Relaxed point defects in ScTaO4 (P2/c)

Each is one defect in a periodic cell, named by the atoms that it adds and removes. Nearby atoms may have rearranged, and its site needn't be the most stable one. Unless it was free, the lattice is the bulk crystal's, which may come from another functional.

O in place of one Ta atom (O65Sc16Ta15, charge -6, atomic moments summing to 0.9 μB), loosely relaxed in r2SCAN:
96
Lattice="9.6132 -5.6897 0.0154 -9.6132 -5.6897 -0.0154 0.2688 -5.6897 -10.2177" pbc="T T T"
O 1.592 -11.369 -10.154
O -3.215 -14.785 -9.886
O -3.203 -9.108 -9.88
O 1.49 -8.947 -9.783
O -3.473 -11.987 -9.676
O 6.156 -12.037 -9.664
O 1.318 -6.303 -9.714
O -7.116 -9.807 -9.413
Sc 0.445 -15.845 -8.977
Ta -2.214 -13.172 -8.964
Sc 0.275 -10.4 -8.967
Sc -4.849 -10.103 -9.001
Sc 5.006 -10.397 -8.883
Ta -2.13 -7.486 -8.915
Ta 2.625 -7.425 -8.928
O -0.869 -12.051 -8.201
O -5.767 -11.858 -8.173
O -0.883 -6.299 -8.181
O -1.15 -14.804 -8.031
O -1.137 -9.102 -8.012
O 3.798 -8.922 -8.049
O 3.701 -11.39 -7.711
O -5.598 -8.833 -7.566
O 1.623 -7.956 -7.327
O 6.372 -7.877 -7.292
O -3.165 -7.83 -7.28
O -3.483 -10.653 -7.239
O 1.246 -10.699 -7.175
O 6.177 -10.716 -7.158
O 1.413 -13.717 -7.121
O 1.372 -5.046 -7.149
Ta 2.791 -9.766 -6.579
Ta -7.053 -9.364 -6.451
Sc 0.205 -12.37 -6.383
Ta -2.236 -9.526 -6.397
Ta 7.391 -9.526 -6.398
Sc -4.819 -6.795 -6.447
Sc 0.236 -6.7 -6.448
Sc 4.938 -6.568 -6.412
O -5.823 -10.751 -5.556
O -0.996 -10.7 -5.574
O -0.981 -5.047 -5.647
O 3.699 -8.025 -5.548
O 3.831 -10.786 -5.37
O -1.179 -7.929 -5.435
O 8.411 -7.92 -5.417
O -6.013 -7.979 -5.219
O 1.603 -9.263 -4.91
O -3.328 -9.168 -4.79
O 6.318 -9.178 -4.75
O 1.271 -6.453 -4.69
O -3.559 -6.395 -4.661
O 1.502 -3.512 -4.674
O 6.065 -6.35 -4.64
O 1.236 -12.114 -4.54
Ta 2.584 -7.658 -3.961
Sc 0.087 -4.745 -3.884
Sc -4.838 -10.336 -3.833
Sc 0.232 -10.337 -3.822
Ta -2.304 -7.531 -3.849
Ta 7.304 -7.524 -3.829
Sc 4.907 -10.421 -3.738
Ta -7.173 -7.642 -3.659
O 3.773 -6.421 -3.085
O -1.072 -12.031 -3.035
O -5.869 -6.446 -2.972
O -1.054 -6.388 -3.031
O -1.279 -9.164 -2.894
O 3.5 -9.203 -2.947
O -1.292 -3.47 -2.898
O 3.408 -3.563 -2.722
O 1.4 -7.977 -2.408
O -3.44 -7.946 -2.271
O 1.185 -5.088 -2.274
O 6.208 -7.929 -2.234
O -3.555 -5.081 -2.056
O 6.007 -5.014 -2.087
O 1.308 -2.333 -2.076
O 1.185 -10.707 -2.037
Ta -2.39 -9.502 -1.291
Sc 4.822 -6.667 -1.264
Ta -2.38 -3.839 -1.263
Sc 0.031 -0.907 -1.268
Sc -4.822 -6.715 -1.207
Sc 0.192 -6.748 -1.208
Ta 2.398 -9.335 -1.115
Ta 2.221 -4.083 -1.042
O -5.832 -5.042 -0.649
O 3.576 -7.969 -0.544
O -1.158 -5.012 -0.482
O 3.779 -4.996 -0.463
O -1.139 -10.639 -0.442
O -1.502 -7.794 -0.425
O -1.379 -2.181 -0.358
O 3.379 -2.258 -0.295
O 0.792 -8.587 -0.08

Sc in place of one O atom (O63Sc17Ta16, charge +1, atomic moments summing to 1.6 μB), loosely relaxed in r2SCAN:
96
Lattice="9.6132 -5.6897 0.0154 -9.6132 -5.6897 -0.0154 0.2688 -5.6897 -10.2177" pbc="T T T"
O -3.154 -9.092 -9.953
O -3.195 -14.829 -9.879
O 1.616 -9.228 -9.925
O 6.22 -12.033 -9.755
O 1.347 -12.067 -9.745
O -3.361 -12.012 -9.743
O 1.309 -6.423 -9.685
Sc -6.975 -10.674 -9.054
Sc -0.09 -16.091 -8.973
Ta 2.626 -13.18 -8.961
Ta -2.178 -7.544 -8.971
Ta -2.159 -13.225 -8.916
Sc 0.21 -10.399 -8.947
Sc 5.059 -10.42 -8.927
Sc -4.291 -10.341 -8.897
Ta 2.641 -7.75 -8.94
O -5.688 -12.08 -8.202
O 3.958 -12.086 -8.136
O -0.926 -12.031 -8.126
O -0.969 -6.343 -8.111
O -5.938 -9.188 -8.005
O 3.671 -9.221 -7.96
O -1.142 -9.146 -7.998
O -1.168 -14.782 -7.933
O -3.282 -7.984 -7.383
O 1.564 -13.601 -7.338
O 1.536 -7.972 -7.313
O 6.329 -7.944 -7.322
O 1.365 -4.942 -7.304
O 1.326 -10.749 -7.192
O 6.145 -10.738 -7.157
O -3.415 -10.76 -7.115
Sc 0.174 -12.381 -6.367
Ta -2.185 -9.52 -6.358
Sc -4.609 -6.699 -6.388
Sc 0.188 -6.69 -6.39
Sc 4.967 -6.7 -6.396
Ta 2.555 -9.59 -6.342
Ta -7.064 -9.45 -6.292
Ta 7.344 -9.535 -6.319
O 3.819 -10.751 -5.56
O -5.819 -10.707 -5.629
O -0.955 -10.704 -5.565
O -0.966 -5.017 -5.61
O 3.59 -7.933 -5.475
O -1.228 -13.596 -5.445
O -6.029 -7.909 -5.431
O -1.204 -7.898 -5.444
O -8.18 -9.086 -4.767
O -3.327 -9.093 -4.791
O 1.491 -9.136 -4.762
O 6.276 -9.109 -4.743
O 1.289 -6.3 -4.686
O 1.267 -11.998 -4.607
O -3.545 -6.309 -4.625
O 6.051 -6.319 -4.623
Sc -4.705 -10.351 -3.879
Ta 2.545 -7.49 -3.87
Sc 0.105 -10.334 -3.789
Sc 4.897 -10.341 -3.799
Ta -7.11 -7.465 -3.793
Ta -2.315 -7.497 -3.826
Ta 7.315 -7.471 -3.826
Sc 0.097 -4.705 -3.831
O 3.746 -6.286 -3.051
O -1.043 -12.001 -3.046
O -5.877 -6.29 -2.998
O -1.062 -6.316 -3.045
O -6.092 -9.123 -2.937
O -1.299 -9.099 -2.88
O 3.598 -9.036 -2.905
O -1.248 -3.419 -2.917
O 1.369 -7.891 -2.324
O -3.403 -7.881 -2.208
O 6.262 -7.9 -2.215
O 1.427 -2.228 -2.206
O 1.199 -5.058 -2.092
O -3.605 -5.01 -2.076
O 5.963 -5.007 -2.095
O 1.155 -10.675 -2.012
Ta -2.432 -9.509 -1.306
Ta 2.372 -9.388 -1.315
Sc 0.019 -6.73 -1.285
Sc 4.846 -6.694 -1.305
Ta 2.463 -3.89 -1.322
Ta -2.315 -3.843 -1.337
Sc 0.035 -0.998 -1.283
Sc -4.793 -6.623 -1.24
O -1.208 -10.761 -0.544
O -1.124 -5.052 -0.499
O 3.697 -5.041 -0.478
O 3.42 -7.845 -0.362
O -5.878 -4.941 -0.399
O 3.469 -2.269 -0.354
O -1.317 -7.987 -0.281
O -1.307 -2.256 -0.325

Sc in place of one O atom (O63Sc17Ta16, charge +3), loosely relaxed in r2SCAN:
96
Lattice="9.6132 -5.6897 0.0154 -9.6132 -5.6897 -0.0154 0.2688 -5.6897 -10.2177" pbc="T T T"
O -3.154 -9.055 -9.98
O -3.194 -14.812 -9.885
O 1.614 -9.244 -9.933
O 1.35 -12.09 -9.757
O 6.233 -12.017 -9.764
O -3.401 -11.973 -9.728
O 1.413 -6.449 -9.652
Sc -0.134 -15.992 -8.953
Ta 2.645 -13.176 -8.968
Sc -6.993 -10.705 -8.967
Ta -2.158 -7.525 -8.98
Ta -2.189 -13.197 -8.915
Sc 0.189 -10.423 -8.936
Sc 5.084 -10.428 -8.94
Sc -4.242 -10.255 -8.897
Ta 2.64 -7.891 -8.933
O -5.776 -12.13 -8.239
O 3.952 -12.085 -8.143
O -0.942 -12.018 -8.119
O -0.95 -6.303 -8.144
O -5.943 -9.215 -8.029
O -1.142 -9.135 -8.004
O -1.186 -14.732 -7.909
O 3.665 -9.242 -7.942
O -3.287 -7.995 -7.416
O 1.584 -13.596 -7.342
O 1.522 -8.006 -7.311
O 6.298 -7.937 -7.329
O 1.348 -4.907 -7.318
O 1.325 -10.757 -7.182
O 6.142 -10.738 -7.162
O -3.432 -10.754 -7.131
Sc 0.166 -12.394 -6.367
Ta -2.18 -9.524 -6.362
Sc -4.598 -6.705 -6.399
Sc 0.168 -6.683 -6.419
Sc 4.952 -6.69 -6.397
Ta 2.525 -9.611 -6.29
Ta 7.323 -9.524 -6.306
Ta -7.073 -9.418 -6.263
O -5.835 -10.701 -5.64
O -0.962 -10.71 -5.56
O -0.98 -5.014 -5.625
O 3.82 -10.759 -5.549
O -1.204 -7.898 -5.461
O 3.562 -7.918 -5.468
O -6.032 -7.901 -5.428
O 8.375 -7.902 -5.422
O -8.193 -9.072 -4.759
O -3.322 -9.092 -4.801
O 1.492 -9.139 -4.711
O 6.268 -9.097 -4.735
O 1.269 -6.288 -4.702
O 1.269 -11.992 -4.605
O -3.54 -6.317 -4.629
O 6.04 -6.317 -4.638
Sc -4.693 -10.354 -3.891
Ta 2.517 -7.446 -3.893
Sc 0.083 -10.358 -3.783
Sc 4.947 -10.384 -3.82
Ta -2.305 -7.51 -3.836
Ta 7.313 -7.453 -3.823
Ta -7.11 -7.446 -3.778
Sc 0.07 -4.695 -3.843
O -1.062 -6.318 -3.053
O -1.031 -12.006 -3.018
O -6.084 -9.121 -2.951
O -5.883 -6.268 -2.964
O 3.734 -6.285 -3.05
O -1.283 -9.09 -2.871
O 3.643 -9.031 -2.915
O -1.257 -3.415 -2.926
O 1.42 -7.921 -2.251
O -3.398 -7.887 -2.209
O 6.265 -7.899 -2.217
O 1.441 -2.227 -2.194
O 1.194 -5.069 -2.112
O -3.621 -5.014 -2.051
O 5.975 -5.009 -2.1
O 1.209 -10.685 -2.003
Ta 2.489 -9.424 -1.433
Ta 2.481 -3.916 -1.366
Ta -2.308 -3.84 -1.352
Ta -2.422 -9.515 -1.306
Sc -0.004 -6.714 -1.291
Sc 4.859 -6.693 -1.309
Sc 0.052 -0.998 -1.258
Sc -4.771 -6.67 -1.241
O -1.174 -10.748 -0.531
O -1.129 -5.056 -0.497
O 3.69 -5.058 -0.479
O 3.421 -7.881 -0.37
O -5.966 -4.912 -0.368
O -1.313 -7.986 -0.258
O -1.286 -2.258 -0.324
O 3.479 -2.305 -0.343

Sc in place of one O atom (O63Sc17Ta16, charge +5), loosely relaxed in r2SCAN:
96
Lattice="9.6132 -5.6897 0.0154 -9.6132 -5.6897 -0.0154 0.2688 -5.6897 -10.2177" pbc="T T T"
O -3.225 -9.059 -10.015
O -3.16 -14.79 -9.913
O 1.588 -9.23 -9.949
O 1.352 -12.076 -9.742
O -3.39 -11.974 -9.725
O 6.194 -12.015 -9.729
O 1.367 -6.417 -9.644
Sc -6.969 -10.748 -8.997
Ta -2.238 -7.597 -8.984
Ta -2.141 -13.191 -8.94
Sc 0.175 -10.418 -8.925
Sc -4.242 -10.284 -8.887
Sc 5.129 -10.325 -8.931
Ta 2.591 -7.923 -8.934
Ta 2.687 -13.005 -8.818
Sc 9.354 -10.544 -8.795
O -5.816 -12.085 -8.247
O -0.929 -12.015 -8.104
O 3.96 -11.923 -8.088
O -6.032 -9.158 -8.096
O -1.208 -9.184 -8.009
O -1.039 -6.438 -8.035
O -1.166 -14.746 -7.94
O 3.677 -9.183 -7.927
O 1.56 -13.572 -7.364
O -3.369 -8.063 -7.426
O 6.315 -7.945 -7.363
O 1.338 -4.88 -7.379
O 1.482 -8.025 -7.325
O 1.361 -10.768 -7.194
O 6.168 -10.727 -7.163
O -3.455 -10.786 -7.123
Sc 0.143 -6.754 -6.353
Sc -4.546 -6.693 -6.373
Sc 4.974 -6.719 -6.408
Sc 0.156 -12.376 -6.341
Ta -2.204 -9.564 -6.348
Ta 2.548 -9.616 -6.279
Ta 7.342 -9.495 -6.314
Ta -7.078 -9.426 -6.265
O -5.844 -10.698 -5.649
O -0.967 -5.009 -5.649
O 3.842 -10.757 -5.543
O -0.959 -10.721 -5.544
O -6.036 -7.895 -5.462
O -1.213 -7.945 -5.451
O 3.541 -7.89 -5.501
O 8.382 -7.895 -5.408
O -3.326 -9.101 -4.789
O -8.194 -9.045 -4.779
O 1.495 -9.105 -4.719
O 6.276 -9.078 -4.746
O 1.281 -6.222 -4.723
O 1.288 -11.96 -4.591
O -3.503 -6.341 -4.642
O 6.037 -6.314 -4.643
Sc -4.683 -10.355 -3.893
Sc 5.041 -10.437 -3.858
Ta 2.512 -7.385 -3.936
Sc 0.059 -4.65 -3.861
Sc 0.098 -10.354 -3.781
Ta -2.279 -7.533 -3.814
Ta -7.094 -7.432 -3.789
Ta 7.308 -7.44 -3.812
O 3.721 -9.045 -3.056
O -1.034 -6.317 -3.076
O -1.031 -11.987 -3.003
O 3.748 -6.288 -3.032
O -6.066 -9.106 -2.947
O -1.256 -9.094 -2.867
O -5.891 -6.234 -2.946
O -1.265 -3.398 -2.917
O 1.494 -7.936 -2.28
O -3.38 -7.908 -2.211
O 6.247 -7.888 -2.212
O 1.458 -2.215 -2.203
O 1.208 -5.051 -2.134
O -3.604 -5.036 -2.056
O 5.988 -5.026 -2.074
O 1.22 -10.628 -1.938
Ta 2.655 -9.454 -1.628
Ta 2.494 -3.908 -1.372
Ta -2.309 -3.843 -1.354
Ta -2.375 -9.52 -1.302
Sc 0.032 -6.669 -1.314
Sc 4.881 -6.635 -1.299
Sc 0.037 -1.024 -1.262
Sc -4.751 -6.703 -1.236
O -1.143 -10.744 -0.483
O -1.124 -5.051 -0.501
O 3.668 -5.084 -0.448
O -5.968 -4.925 -0.391
O 3.125 -8.068 -0.268
O -1.272 -7.963 -0.294
O -1.317 -2.259 -0.308
O 3.479 -2.317 -0.32

Sc in place of one O atom (O63Sc17Ta16, charge -1), loosely relaxed in r2SCAN:
96
Lattice="9.6132 -5.6897 0.0154 -9.6132 -5.6897 -0.0154 0.2688 -5.6897 -10.2177" pbc="T T T"
O 1.603 -9.198 -9.948
O -3.137 -9.111 -9.944
O 6.396 -9.141 -9.854
O 6.243 -12.034 -9.765
O -3.358 -12.005 -9.741
O 1.279 -6.406 -9.692
O 1.352 -11.957 -9.648
Sc -0.061 -16.107 -9.002
Ta 2.559 -13.288 -9.043
Sc -6.94 -10.7 -9.022
Sc 0.217 -10.377 -8.962
Ta -2.168 -7.551 -8.972
Ta -2.173 -13.231 -8.909
Sc 5.019 -10.467 -8.928
Sc -4.308 -10.338 -8.858
Ta 2.639 -7.701 -8.946
O -5.627 -12.08 -8.194
O 3.953 -12.121 -8.189
O -0.947 -12.03 -8.119
O -0.972 -6.349 -8.105
O -5.92 -9.194 -7.954
O 3.663 -9.238 -7.983
O -1.135 -9.132 -7.975
O -1.178 -14.803 -7.938
O 1.522 -13.639 -7.366
O -3.282 -7.987 -7.386
O 1.538 -7.965 -7.324
O 6.332 -7.948 -7.308
O 1.369 -4.97 -7.285
O 1.298 -10.739 -7.175
O 6.136 -10.745 -7.158
O -3.398 -10.757 -7.087
Sc 0.175 -12.368 -6.38
Ta 2.564 -9.594 -6.377
Sc -4.652 -6.71 -6.442
Sc 0.2 -6.696 -6.384
Sc 4.975 -6.693 -6.392
Ta 7.351 -9.552 -6.326
Ta -7.081 -9.454 -6.296
Ta -2.174 -9.507 -6.337
O 3.81 -10.761 -5.57
O -5.822 -10.708 -5.621
O -0.965 -5.025 -5.595
O -1.222 -13.6 -5.458
O -0.952 -10.698 -5.547
O 3.605 -7.95 -5.508
O -6.046 -7.905 -5.434
O -1.206 -7.888 -5.426
O -8.192 -9.092 -4.757
O -3.333 -9.087 -4.783
O 1.485 -9.136 -4.808
O 6.282 -9.119 -4.744
O 1.306 -6.306 -4.699
O 1.266 -11.996 -4.608
O -3.556 -6.316 -4.637
O 6.067 -6.325 -4.614
Sc -4.712 -10.348 -3.884
Ta 2.577 -7.526 -3.88
Sc 0.135 -10.301 -3.765
Sc 4.876 -10.338 -3.804
Ta -7.115 -7.467 -3.797
Ta -2.321 -7.473 -3.801
Ta 7.337 -7.481 -3.831
Sc 0.114 -4.763 -3.803
O -1.029 -12.004 -3.057
O 3.767 -6.29 -3.071
O -5.88 -6.292 -3.005
O -1.053 -6.334 -3.011
O -6.097 -9.119 -2.945
O -1.322 -9.105 -2.881
O 3.563 -9.047 -2.928
O -1.235 -3.434 -2.92
O 1.313 -7.903 -2.443
O -3.415 -7.858 -2.189
O 6.279 -7.901 -2.223
O 1.422 -2.221 -2.212
O 1.23 -5.078 -2.079
O -3.611 -4.998 -2.086
O 5.964 -4.989 -2.108
O 1.138 -10.631 -1.987
Ta -2.448 -9.49 -1.294
Sc 4.877 -6.678 -1.324
Ta -2.301 -3.857 -1.329
Ta 2.458 -3.872 -1.309
Sc 0.049 -0.97 -1.284
Ta 2.296 -9.252 -1.222
Sc 0.142 -6.81 -1.188
Sc -4.826 -6.568 -1.221
O -1.236 -10.764 -0.555
O -1.119 -5.063 -0.505
O 3.712 -5.025 -0.506
O -6.146 -7.939 -0.38
O 3.518 -7.828 -0.397
O -5.918 -4.925 -0.401
O -1.322 -8.001 -0.261
O -1.299 -2.258 -0.33

Sc in place of one O atom (O63Sc17Ta16, charge -3), loosely relaxed in r2SCAN:
96
Lattice="9.6132 -5.6897 0.0154 -9.6132 -5.6897 -0.0154 0.2688 -5.6897 -10.2177" pbc="T T T"
O 1.611 -9.212 -9.941
O -3.126 -9.118 -9.945
O 6.266 -12.032 -9.786
O 6.379 -9.145 -9.842
O -3.365 -12 -9.739
O 1.348 -11.997 -9.663
O 1.261 -6.419 -9.68
Ta 2.527 -13.453 -9.14
Sc -0.038 -16.046 -9.031
Sc 0.244 -10.43 -8.98
Ta 2.654 -7.7 -8.971
Ta -2.151 -7.546 -8.984
Ta -2.204 -13.233 -8.899
Sc -6.986 -10.718 -8.946
Sc 4.981 -10.533 -8.91
Sc -4.342 -10.317 -8.868
O -5.609 -12.074 -8.187
O 3.96 -12.111 -8.161
O -0.956 -12.04 -8.12
O -0.968 -6.342 -8.12
O 3.679 -9.22 -7.984
O -1.115 -9.143 -7.992
O -1.191 -14.799 -7.932
O -5.9 -9.179 -7.946
O -3.264 -7.98 -7.396
O 1.554 -7.95 -7.33
O 6.32 -7.937 -7.288
O 1.308 -4.978 -7.25
O 1.54 -13.601 -7.23
O 1.291 -10.721 -7.178
O 6.137 -10.748 -7.15
O -3.395 -10.742 -7.1
Sc -4.687 -6.728 -6.468
Sc 0.179 -12.355 -6.375
Ta 2.57 -9.584 -6.394
Ta -2.156 -9.501 -6.354
Sc 0.214 -6.675 -6.407
Sc 4.959 -6.659 -6.384
Ta 7.345 -9.556 -6.325
Ta -7.117 -9.385 -6.31
O 3.804 -10.756 -5.569
O -5.834 -10.687 -5.643
O -0.975 -5.022 -5.583
O -1.225 -13.596 -5.46
O -0.949 -10.682 -5.542
O 3.606 -7.94 -5.518
O -6.011 -7.918 -5.367
O -1.207 -7.876 -5.441
O -3.321 -9.091 -4.792
O 1.483 -9.135 -4.827
O 6.278 -9.121 -4.743
O 1.287 -6.339 -4.685
O 1.429 -3.414 -4.677
O 1.265 -12 -4.606
O -3.553 -6.317 -4.638
O 6.066 -6.317 -4.613
Sc -4.74 -10.321 -3.923
Ta 2.588 -7.559 -3.868
Sc 4.87 -10.35 -3.807
Ta -7.13 -7.471 -3.778
Ta -2.322 -7.475 -3.813
Ta 7.337 -7.48 -3.838
Sc 0.125 -4.788 -3.8
Sc 0.166 -10.292 -3.728
O -1.032 -12.006 -3.068
O 3.763 -6.28 -3.098
O 3.577 -9.047 -2.984
O -5.874 -6.301 -3.002
O -1.056 -6.347 -3.007
O -6.095 -9.123 -2.924
O -1.321 -9.096 -2.871
O -1.237 -3.448 -2.933
O 1.335 -7.936 -2.415
O 6.29 -7.898 -2.23
O -3.423 -7.847 -2.198
O 1.42 -2.235 -2.185
O 1.232 -5.1 -2.074
O -3.616 -4.987 -2.08
O 5.958 -4.954 -2.143
O 1.138 -10.681 -2.018
Sc 4.9 -6.645 -1.36
Ta -2.465 -9.473 -1.286
Ta -2.29 -3.852 -1.329
Ta 2.452 -3.888 -1.307
Sc 0.07 -0.921 -1.291
Sc 0.149 -6.849 -1.165
Sc -4.837 -6.554 -1.22
Ta 2.329 -9.227 -1.136
O -1.25 -10.752 -0.569
O -1.117 -5.066 -0.513
O 3.726 -5.017 -0.518
O -6.134 -7.944 -0.388
O 3.588 -7.778 -0.446
O -5.941 -4.963 -0.395
O -1.367 -7.985 -0.262
O -1.296 -2.257 -0.348

Sc in place of one O atom (O63Sc17Ta16, charge +2, atomic moments summing to 0.9 μB), loosely relaxed in r2SCAN:
96
Lattice="9.6132 -5.6897 0.0154 -9.6132 -5.6897 -0.0154 0.2688 -5.6897 -10.2177" pbc="T T T"
O -3.171 -9.094 -9.953
O -3.189 -14.826 -9.885
O 1.622 -9.235 -9.915
O 1.35 -12.09 -9.762
O 6.223 -12.027 -9.754
O -3.381 -12.008 -9.747
O 1.345 -6.44 -9.661
Ta 2.647 -13.182 -8.98
Sc -7.023 -10.645 -9.012
Ta -2.188 -7.554 -8.971
Sc -0.113 -16.096 -8.945
Ta -2.166 -13.215 -8.92
Sc 0.202 -10.413 -8.944
Sc 5.072 -10.416 -8.929
Sc -4.31 -10.34 -8.891
Ta 2.635 -7.791 -8.925
O -5.729 -12.081 -8.241
O 3.957 -12.086 -8.145
O -0.929 -12.028 -8.123
O -0.977 -6.355 -8.108
O -5.935 -9.195 -8.005
O -1.146 -9.156 -8
O 3.661 -9.225 -7.952
O -1.173 -14.763 -7.928
O 1.576 -13.597 -7.354
O -3.285 -7.994 -7.383
O 1.527 -7.982 -7.302
O 6.313 -7.938 -7.329
O 1.347 -4.932 -7.282
O 1.326 -10.751 -7.186
O 6.141 -10.736 -7.156
O -3.424 -10.767 -7.122
Sc 0.174 -12.392 -6.369
Ta -2.183 -9.534 -6.364
Sc -4.605 -6.706 -6.397
Sc 0.17 -6.686 -6.395
Sc 4.961 -6.69 -6.399
Ta 2.543 -9.6 -6.32
Ta 7.338 -9.525 -6.323
Ta -7.069 -9.431 -6.284
O 3.822 -10.751 -5.558
O -5.828 -10.704 -5.632
O -0.953 -10.711 -5.558
O -0.976 -5.013 -5.614
O 3.572 -7.914 -5.472
O -6.027 -7.902 -5.422
O -1.199 -7.909 -5.45
O 8.382 -7.903 -5.423
O -8.189 -9.069 -4.762
O -3.32 -9.099 -4.794
O 1.501 -9.134 -4.726
O 6.275 -9.1 -4.742
O 1.272 -6.286 -4.681
O 1.271 -11.99 -4.604
O -3.538 -6.319 -4.633
O 6.043 -6.319 -4.629
Sc -4.702 -10.346 -3.885
Ta 2.528 -7.451 -3.891
Sc 0.098 -10.351 -3.786
Sc 4.944 -10.378 -3.825
Ta -7.111 -7.457 -3.786
Ta -2.304 -7.511 -3.836
Ta 7.313 -7.462 -3.823
Sc 0.077 -4.68 -3.836
O -1.061 -6.315 -3.056
O 3.737 -6.281 -3.051
O -1.033 -12.005 -3.031
O -5.878 -6.274 -2.986
O -6.087 -9.115 -2.934
O -1.278 -9.093 -2.875
O 3.652 -9.021 -2.921
O -1.261 -3.416 -2.912
O 1.415 -7.913 -2.265
O -3.399 -7.889 -2.216
O 6.263 -7.896 -2.212
O 1.431 -2.224 -2.198
O 1.193 -5.054 -2.101
O -3.62 -5.016 -2.064
O 5.974 -5.001 -2.103
O 1.202 -10.675 -1.989
Ta 2.486 -9.407 -1.423
Ta -2.415 -9.514 -1.303
Sc -4.777 -6.664 -1.251
Sc 0 -6.706 -1.298
Sc 4.863 -6.674 -1.309
Ta 2.467 -3.895 -1.331
Ta -2.326 -3.841 -1.332
Sc 0.035 -1.007 -1.265
O -1.189 -10.76 -0.543
O -1.128 -5.054 -0.5
O 3.697 -5.039 -0.476
O 3.432 -7.85 -0.389
O -5.954 -4.923 -0.416
O -1.316 -7.976 -0.284
O -1.305 -2.263 -0.319
O 3.466 -2.272 -0.344

Sc in place of one O atom (O63Sc17Ta16, charge +4, atomic moments summing to 0.5 μB), loosely relaxed in r2SCAN:
96
Lattice="9.6132 -5.6897 0.0154 -9.6132 -5.6897 -0.0154 0.2688 -5.6897 -10.2177" pbc="T T T"
O -3.182 -9.05 -9.993
O -3.173 -14.8 -9.898
O 1.605 -9.245 -9.941
O 1.363 -12.089 -9.748
O -3.398 -11.969 -9.727
O 6.208 -12.015 -9.744
O 1.395 -6.452 -9.655
Sc -6.993 -10.736 -8.981
Ta -2.187 -7.545 -8.981
Sc -0.182 -16.069 -8.907
Ta -2.17 -13.189 -8.926
Ta 2.693 -13.086 -8.891
Sc 0.184 -10.418 -8.926
Sc 5.109 -10.368 -8.941
Sc -4.247 -10.258 -8.897
Ta 2.618 -7.908 -8.933
O -5.799 -12.116 -8.241
O -0.936 -12.012 -8.113
O 3.94 -11.991 -8.107
O -5.989 -9.187 -8.079
O -0.983 -6.334 -8.114
O -1.166 -9.144 -8.007
O -1.174 -14.728 -7.913
O 3.67 -9.219 -7.93
O 1.582 -13.586 -7.353
O -3.322 -8.016 -7.421
O 1.505 -8.017 -7.314
O 6.303 -7.938 -7.347
O 1.342 -4.902 -7.337
O 1.336 -10.761 -7.18
O 6.151 -10.73 -7.164
O -3.445 -10.761 -7.134
Sc 0.158 -12.389 -6.356
Ta -2.191 -9.538 -6.359
Sc -4.571 -6.694 -6.38
Sc 0.156 -6.701 -6.407
Sc 4.957 -6.698 -6.406
Ta 2.533 -9.613 -6.283
Ta 7.329 -9.51 -6.307
Ta -7.078 -9.419 -6.261
O -5.838 -10.697 -5.649
O -0.963 -10.714 -5.559
O -0.98 -5.011 -5.631
O 3.83 -10.756 -5.542
O -1.207 -7.913 -5.462
O 3.551 -7.902 -5.476
O -6.032 -7.899 -5.445
O 8.372 -7.898 -5.412
O -8.196 -9.065 -4.769
O -3.321 -9.098 -4.794
O 1.493 -9.124 -4.707
O 6.267 -9.09 -4.738
O 1.267 -6.259 -4.713
O 1.277 -11.987 -4.602
O -3.521 -6.329 -4.634
O 6.035 -6.318 -4.643
Sc -4.687 -10.363 -3.889
Ta 2.501 -7.418 -3.917
Sc 0.089 -10.367 -3.787
Sc 4.996 -10.42 -3.836
Ta -2.285 -7.525 -3.83
Ta -7.101 -7.445 -3.782
Ta 7.304 -7.448 -3.815
Sc 0.06 -4.675 -3.847
O -1.05 -6.319 -3.059
O -1.035 -12.001 -3.014
O -6.078 -9.124 -2.953
O 3.659 -9.067 -2.975
O -5.877 -6.269 -2.957
O 3.739 -6.303 -3.04
O -1.268 -9.094 -2.873
O -1.264 -3.408 -2.92
O -3.384 -7.898 -2.21
O 1.455 -7.925 -2.242
O 6.247 -7.897 -2.213
O 1.449 -2.228 -2.199
O 1.2 -5.066 -2.123
O 5.978 -5.019 -2.085
O 1.225 -10.674 -1.999
O -3.615 -5.025 -2.047
Ta 2.563 -9.434 -1.523
Ta 2.487 -3.918 -1.372
Ta -2.403 -9.521 -1.311
Sc 0.005 -6.69 -1.294
Sc 4.85 -6.684 -1.289
Ta -2.31 -3.84 -1.349
Sc 0.047 -1.011 -1.264
Sc -4.759 -6.692 -1.238
O -1.16 -10.751 -0.521
O -1.127 -5.052 -0.493
O 3.68 -5.07 -0.464
O -5.975 -4.911 -0.373
O -1.286 -7.983 -0.264
O 3.34 -7.941 -0.331
O -1.301 -2.256 -0.319
O 3.484 -2.319 -0.331
